Relaxed structures from a DFT study of the aqueous equilibrium [Zn(NH3)2(H2O)4]²⁺ ⇌ [Zn(NH3)2(OH)(H2O)2]⁺ + H2O + H⁺

They can include metastable forms and fragments. Learned potentials proposed many of the starting structures.

A dissolved species (12 H, 2 N, 3 O and 1 Zn atoms, charge +2, singlet), relaxed in B3LYP-D4 in a continuum of water:
18
pbc="F F F"
Zn 0.025 -0.076 0.04
N -0.515 -2.034 -0.064
H -1.264 -2.181 -0.748
H 0.264 -2.636 -0.347
H -0.859 -2.392 0.831
N 1.527 0.733 1.146
H 1.591 1.747 1.014
H 1.396 0.574 2.15
H 2.441 0.345 0.898
O -1.444 0.317 1.627
O -1.128 1.168 -1.158
O 1.35 -0.301 -1.704
H -1.441 1.223 1.979
H -0.658 1.632 -1.871
H 1.82 0.506 -1.972
H -1.646 1.845 -0.691
H -2.368 0.145 1.379
H 0.909 -0.616 -2.51

A dissolved species (10 H, 2 N, 2 O and 1 Zn atoms, charge +2, singlet), relaxed in B3LYP-D4 in a continuum of water:
15
pbc="F F F"
Zn 0.001 0.058 0.008
N -0.782 1.565 -1.063
H -0.346 2.465 -0.838
H -0.666 1.422 -2.071
H -1.787 1.669 -0.89
N 1.966 -0.344 0.107
H 2.157 -1.169 0.684
H 2.368 -0.526 -0.818
H 2.496 0.433 0.514
O -0.624 0.294 1.943
O -1.045 -1.616 -0.556
H -1.112 -1.772 -1.514
H -0.292 -0.357 2.585
H -1.585 0.339 2.082
H -0.749 -2.459 -0.172

A dissolved species (14 H, 2 N, 4 O and 1 Zn atoms, charge +2, singlet), relaxed in B3LYP-D4 in a continuum of water:
21
pbc="F F F"
Zn -0.001 -0.043 -0.014
N 0.705 -0.909 1.765
H -0.044 -1.028 2.452
H 1.105 -1.837 1.605
H 1.433 -0.35 2.217
N 1.111 1.742 -0.068
H 0.513 2.573 -0.034
H 1.671 1.816 -0.921
H 1.761 1.817 0.718
O 1.416 -1.178 -1.247
O -1.744 0.826 0.998
O -0.922 0.542 -1.926
O -1.333 -1.775 -0.357
H -2.272 1.402 0.422
H -1.769 0.098 -2.09
H -0.846 -2.603 -0.493
H 1.428 -0.884 -2.172
H 2.338 -1.119 -0.951
H -1.933 -1.954 0.386
H -1.522 1.375 1.768
H -1.096 1.488 -2.057

A dissolved species (12 H, 2 N, 3 O and 1 Zn atoms, charge +2, singlet), relaxed in B3LYP-D4 in a continuum of water:
18
pbc="F F F"
Zn 0.076 0.043 0.04
N 1.95 -0.738 0.18
H 2.037 -1.419 0.94
H 2.642 -0.005 0.36
H 2.242 -1.212 -0.68
N -1.614 -0.946 -0.517
H -2.253 -0.336 -1.036
H -1.407 -1.742 -1.126
H -2.135 -1.31 0.286
O -0.131 2.064 0.455
O -0.232 -0.201 2.201
O 0.509 0.758 -2.007
H -0.682 2.304 1.218
H -0.424 2.631 -0.277
H -1.128 0.008 2.512
H -0.055 -1.099 2.528
H 0.859 0.07 -2.596
H -0.252 1.131 -2.48

A dissolved species (14 H, 2 N, 4 O and 1 Zn atoms, charge +2, singlet), relaxed in B3LYP-D4 in a continuum of water:
21
pbc="F F F"
Zn 0.028 -0.028 0.052
N -0.95 -1.821 -0.327
H -1.245 -2.281 0.539
H -0.359 -2.489 -0.829
H -1.792 -1.69 -0.895
N 0.953 1.787 0.463
H 1.896 1.657 0.839
H 1.046 2.371 -0.372
H 0.437 2.337 1.155
O 0.08 0.46 -2.121
O -1.958 0.935 0.318
O 0.064 -0.549 2.221
O 2.019 -0.976 -0.132
H 0.164 -0.313 -2.703
H -0.723 0.915 -2.425
H -1.995 1.902 0.245
H -2.669 0.612 -0.258
H 0.92 -0.379 2.647
H -0.578 -0.037 2.739
H 2.032 -1.9 -0.428
H 2.63 -0.514 -0.729

A dissolved species (14 H, 2 N, 4 O and 1 Zn atoms, charge +2, singlet), relaxed in B3LYP-D4 in a continuum of water:
21
pbc="F F F"
Zn -0.003 -0.04 -0.021
N 0.705 -0.914 1.754
H -0.044 -1.047 2.438
H 1.114 -1.837 1.586
H 1.426 -0.352 2.213
N 1.115 1.741 -0.076
H 0.519 2.573 -0.06
H 1.688 1.805 -0.921
H 1.754 1.822 0.719
O 1.403 -1.174 -1.268
O -1.745 0.839 0.983
O -0.932 0.557 -1.924
O -1.333 -1.776 -0.365
H -2.162 1.554 0.476
H -1.757 0.075 -2.1
H -0.845 -2.607 -0.482
H 1.427 -0.86 -2.186
H 2.324 -1.138 -0.964
H -1.946 -1.943 0.369
H -1.552 1.225 1.853
H -1.157 1.496 -2.023

A dissolved species with 12 outer waters (38 H, 2 N, 16 O and 1 Zn atoms, charge +2, singlet), relaxed in B3LYP-D4 in a continuum of water:
57
pbc="F F F"
Zn 0.147 -0.5 0.484
N 1.225 -1.231 2.157
H 0.606 -1.652 2.853
H 1.893 -1.953 1.871
H 1.758 -0.504 2.639
N 1.057 1.42 0.416
H 0.693 2.046 1.138
H 0.912 1.892 -0.478
H 2.068 1.365 0.558
O 1.507 -1.349 -0.984
O -1.464 0.205 1.818
O -1.102 0.113 -1.225
O -0.949 -2.426 0.42
H -2.056 0.812 1.316
H -1.558 -0.669 -1.63
H -0.405 -3.237 0.285
H 2.051 -0.666 -1.458
H 2.14 -1.964 -0.535
H -1.459 -2.548 1.255
H -1.061 0.751 2.547
H -1.811 0.716 -0.894
O -2.167 -2.253 -2.064
H -1.381 -2.605 -2.534
H -1.956 -2.465 -1.127
O -1.346 4.144 0.126
H -1.86 4.963 0.052
H -0.728 4.145 -0.656
O 0.328 4.094 -1.983
H 1.246 4.272 -1.729
H 0.341 3.192 -2.388
O -2.342 -2.204 2.763
H -2.189 -1.256 2.533
H -3.3 -2.333 2.702
O -2.767 1.838 0.056
H -3.712 1.989 -0.091
H -2.331 2.729 0.062
O 0.6 -4.571 -0.361
H 0.522 -4.306 -1.308
H 0.303 -5.492 -0.306
O 0.328 1.561 -3.021
H -0.026 1.458 -3.917
H -0.24 1.001 -2.43
O 2.871 -3.251 0.415
H 3.695 -3.627 0.071
H 2.167 -3.903 0.188
O -0.245 1.652 3.72
H -0.113 2.543 3.307
H -0.766 1.816 4.52
O 2.792 0.536 -2.426
H 1.958 0.982 -2.713
H 3.268 1.2 -1.904
O 0.088 4.048 2.473
H 1.003 4.288 2.262
H -0.402 4.108 1.616
O 0.4 -3.171 -2.72
H 0.844 -2.444 -2.216
H 0.924 -3.299 -3.525

A dissolved species with 12 outer waters (36 H, 2 N, 15 O and 1 Zn atoms, charge +2, singlet), relaxed in B3LYP-D4 in a continuum of water:
54
pbc="F F F"
Zn 0.74 -0.263 0.973
N 0.54 -2.268 0.585
H 0.32 -2.441 -0.4
H 1.406 -2.775 0.787
H -0.199 -2.707 1.138
N 2.089 0.888 1.986
H 2.544 1.565 1.368
H 1.643 1.415 2.741
H 2.827 0.299 2.397
O -0.407 -0.55 2.812
O -0.724 0.879 0.095
O 2.033 -0.172 -0.799
H -0.423 0.305 3.304
H -0.447 1.553 -0.586
H 2.337 0.754 -0.983
H -1.337 1.338 0.725
H -1.352 -0.747 2.613
H 1.617 -0.519 -1.63
O 2.655 2.441 -1.077
H 1.744 2.679 -1.375
H 3.239 2.712 -1.801
O -1.238 -2.765 -2.354
H -1.747 -2.221 -1.699
H -1.067 -3.612 -1.915
O -0.333 1.126 -3.959
H 0.14 1.419 -4.753
H 0.103 0.278 -3.694
O -0.464 2.017 3.789
H -0.775 2.197 4.689
H -1.248 2.156 3.211
O 0.02 2.642 -1.775
H -0.509 3.452 -1.826
H -0.124 2.157 -2.634
O -3.038 -0.827 2.028
H -2.988 -1.053 1.065
H -3.74 -1.375 2.409
O -2.482 1.858 1.914
H -2.896 0.972 2.046
H -3.195 2.455 1.643
O -2.538 -1.093 -0.648
H -1.879 -0.371 -0.529
H -3.277 -0.691 -1.165
O 3.97 -1.904 0.105
H 3.329 -1.262 -0.284
H 4.806 -1.743 -0.359
O 0.831 -1.172 -3.012
H 1.421 -1.639 -3.622
H 0.112 -1.82 -2.777
O -4.616 -0.041 -2.111
H -4.3 0.429 -2.899
H -5.126 0.624 -1.622
O 4.145 -1.182 2.761
H 3.753 -1.898 3.282
H 4.103 -1.497 1.825

A dissolved species (9 H, 2 N, 2 O and 1 Zn atoms, charge +1, singlet), relaxed in B3LYP-D4 in a continuum of water:
14
pbc="F F F"
Zn -0.308 -0.306 -0.212
N -0.423 1.629 -0.867
H 0.191 2.25 -0.331
H -0.153 1.722 -1.851
H -1.372 2.005 -0.782
N 1.638 -0.945 -0.2
H 2.247 -0.311 0.326
H 1.731 -1.87 0.229
H 2.028 -1.016 -1.144
O -0.686 0.041 1.85
O -1.555 -1.626 -0.79
H -2.431 -1.237 -0.927
H -0.962 -0.751 2.341
H 0.053 0.414 2.359

A dissolved species (11 H, 2 N, 3 O and 1 Zn atoms, charge +1, singlet), relaxed in B3LYP-D4 in a continuum of water:
17
pbc="F F F"
Zn 0.374 0.139 -0.162
N 0.537 -1.748 0.655
H -0.286 -1.999 1.211
H 0.643 -2.472 -0.06
H 1.345 -1.822 1.278
N -1.473 1.019 0.145
H -1.917 0.692 1.007
H -2.129 0.832 -0.618
H -1.393 2.037 0.224
O 1.105 0.983 1.842
O -0.364 -0.851 -2.108
O 1.811 1.076 -1.036
H 1.801 0.902 -1.987
H 0.491 0.844 2.581
H -0.599 -0.201 -2.79
H -1.171 -1.376 -1.982
H 1.225 1.945 1.799

A dissolved species (9 H, 2 N, 2 O and 1 Zn atoms, charge +1, singlet), relaxed in B3LYP-D4 in a continuum of water:
14
pbc="F F F"
Zn 0.161 0.445 -0.091
N 0.028 -1.069 -1.465
H -0.389 -1.915 -1.065
H -0.546 -0.806 -2.271
H 0.947 -1.335 -1.829
N -1.638 0.738 0.842
H -1.558 1.396 1.623
H -2.023 -0.13 1.224
H -2.343 1.119 0.204
O 1.098 2.053 -0.504
O 1.21 -0.518 1.483
H 1.799 1.889 -1.15
H 1.082 -1.479 1.541
H 2.173 -0.388 1.459

A dissolved species (11 H, 2 N, 3 O and 1 Zn atoms, charge +1, singlet), relaxed in B3LYP-D4 in a continuum of water:
17
pbc="F F F"
Zn 0.408 -0.013 -0.167
N -0.839 -1.45 -0.966
H -0.572 -2.398 -0.687
H -0.836 -1.429 -1.99
H -1.812 -1.32 -0.674
N -0.44 1.016 1.415
H -1.347 0.622 1.684
H -0.601 2.002 1.193
H 0.151 0.99 2.25
O 1.235 -1.592 1.263
O 2.2 0.345 -0.774
O -0.553 1.464 -1.667
H 2.19 1.019 -1.467
H 1.969 -1.249 1.798
H -1.516 1.539 -1.567
H 0.589 -1.916 1.911
H -0.225 2.371 -1.554

A dissolved species (9 H, 2 N, 2 O and 1 Zn atoms, charge +1, singlet), relaxed in B3LYP-D4 in a continuum of water:
14
pbc="F F F"
Zn 0.473 -0.062 0.079
N 0.374 1.09 -1.61
H 0.676 2.055 -1.442
H 0.968 0.719 -2.357
H -0.578 1.139 -1.985
N -0.869 0.594 1.48
H -0.959 -0.067 2.257
H -0.595 1.494 1.887
H -1.806 0.721 1.087
O 2.235 -0.576 0.594
O -0.485 -1.808 -0.661
H 2.253 -0.877 1.513
H -1.457 -1.794 -0.635
H -0.229 -2.628 -0.206

A dissolved species (11 H, 2 N, 3 O and 1 Zn atoms, charge +1, singlet), relaxed in B3LYP-D4 in a continuum of water:
17
pbc="F F F"
Zn -0.397 -0.105 0.058
N 1.389 -1.142 -0.049
H 1.234 -2.154 -0.066
H 1.919 -0.913 -0.895
H 2.001 -0.95 0.748
N -0.2 1.892 -0.419
H -1.008 2.23 -0.949
H -0.12 2.487 0.41
H 0.626 2.075 -0.995
O -0.783 -0.505 -2.171
O -2.071 -0.971 0.449
O -0.017 0.427 2.266
H -1.084 -1.414 -2.332
H -0.006 -0.399 -2.743
H -2.243 -0.96 1.4
H -0.124 -0.344 2.845
H 0.883 0.745 2.443

A dissolved species with 12 outer waters (35 H, 2 N, 15 O and 1 Zn atoms, charge +1, singlet), relaxed in B3LYP-D4 in a continuum of water:
53
pbc="F F F"
Zn 1.062 1.027 0.645
N -0.091 -0.558 -0.005
H 0.196 -1.432 0.444
H 0 -0.698 -1.012
H -1.087 -0.441 0.181
N -0.164 2.315 1.707
H -0.985 1.783 2.031
H -0.51 3.099 1.15
H 0.289 2.707 2.535
O 1.561 0.275 2.71
O 2.793 0.434 -0.104
O 0.786 2.512 -1.005
H 3.533 1.05 -0.018
H 2.388 -0.24 2.858
H -0.142 2.411 -1.325
H 0.83 -0.327 2.981
H 1.347 2.47 -1.814
O -0.517 -0.098 -3.311
H 0.434 -0.151 -3.067
H -0.861 0.715 -2.881
O 3.23 -2.027 0.599
H 3.814 -2.455 -0.043
H 3.104 -1.066 0.289
O 2.358 2.359 -3.304
H 1.83 2.551 -4.094
H 2.368 1.374 -3.23
O 3.88 -1.206 3.101
H 3.744 -1.9 3.763
H 3.771 -1.654 2.227
O -2.464 0.38 2.358
H -2.745 0.254 1.427
H -1.839 -0.35 2.549
O -2.442 -1.728 -2.167
H -2.032 -2.482 -1.717
H -1.69 -1.239 -2.583
O 2.196 -0.246 -2.574
H 2.472 -0.016 -1.629
H 2.773 -0.968 -2.863
O -0.503 -1.524 3.128
H -0.642 -1.939 3.993
H -0.062 -2.21 2.569
O -3.21 0.244 -0.382
H -3.036 -0.529 -0.972
H -4.185 0.394 -0.406
O 0.94 -3.201 1.511
H 0.583 -3.803 0.842
H 1.776 -2.833 1.127
O -1.748 1.994 -1.866
H -2.341 1.437 -1.298
H -2.318 2.648 -2.296
O -5.939 0.678 -0.434
H -6.173 1.554 -0.779
H -6.332 0.656 0.454

A dissolved species with 12 outer waters (33 H, 2 N, 14 O and 1 Zn atoms, charge +1, singlet), relaxed in B3LYP-D4 in a continuum of water:
50
pbc="F F F"
Zn 0.94 0.646 0.05
N 1.01 -0.183 -1.803
H 1.573 -1.036 -1.822
H 0.068 -0.431 -2.133
H 1.421 0.479 -2.476
N -0.54 2.009 0.316
H -0.626 2.264 1.308
H -1.462 1.668 0.008
H -0.35 2.872 -0.199
O 2.628 1.417 0.669
O 0.472 -0.958 1.236
H 3.349 0.773 0.619
H -0.016 -0.779 2.084
H 1.215 -1.606 1.388
O 2.983 3.34 -1.111
H 2.915 2.622 -0.41
H 3.907 3.632 -1.094
O 2.427 -2.758 1.193
H 2.021 -3.261 0.441
H 2.5 -3.394 1.92
O -3.155 0.774 -0.482
H -3.231 0.122 0.263
H -4.035 1.168 -0.584
O 2.277 2.27 3.129
H 2.7 3.14 3.188
H 2.451 1.952 2.186
O 1.129 -3.859 -0.958
H 1.01 -4.82 -0.974
H 0.227 -3.487 -0.799
O 2.194 2.071 -3.412
H 2.98 1.849 -3.933
H 2.541 2.548 -2.617
O -3.081 -1.141 1.455
H -2.441 -0.826 2.131
H -2.565 -1.768 0.908
O -1.111 -0.274 3.266
H -1.046 -0.68 4.144
H -0.897 0.691 3.388
O -3.534 -2.032 -4.231
H -3.958 -1.409 -4.843
H -4.274 -2.505 -3.819
O -1.21 -2.528 -0.3
H -1.455 -1.975 -1.083
H -0.625 -1.945 0.236
O -1.885 -0.815 -2.346
H -2.499 -1.209 -3.006
H -2.427 -0.206 -1.793
O -0.408 2.318 3.331
H 0.588 2.36 3.318
H -0.693 2.898 4.053
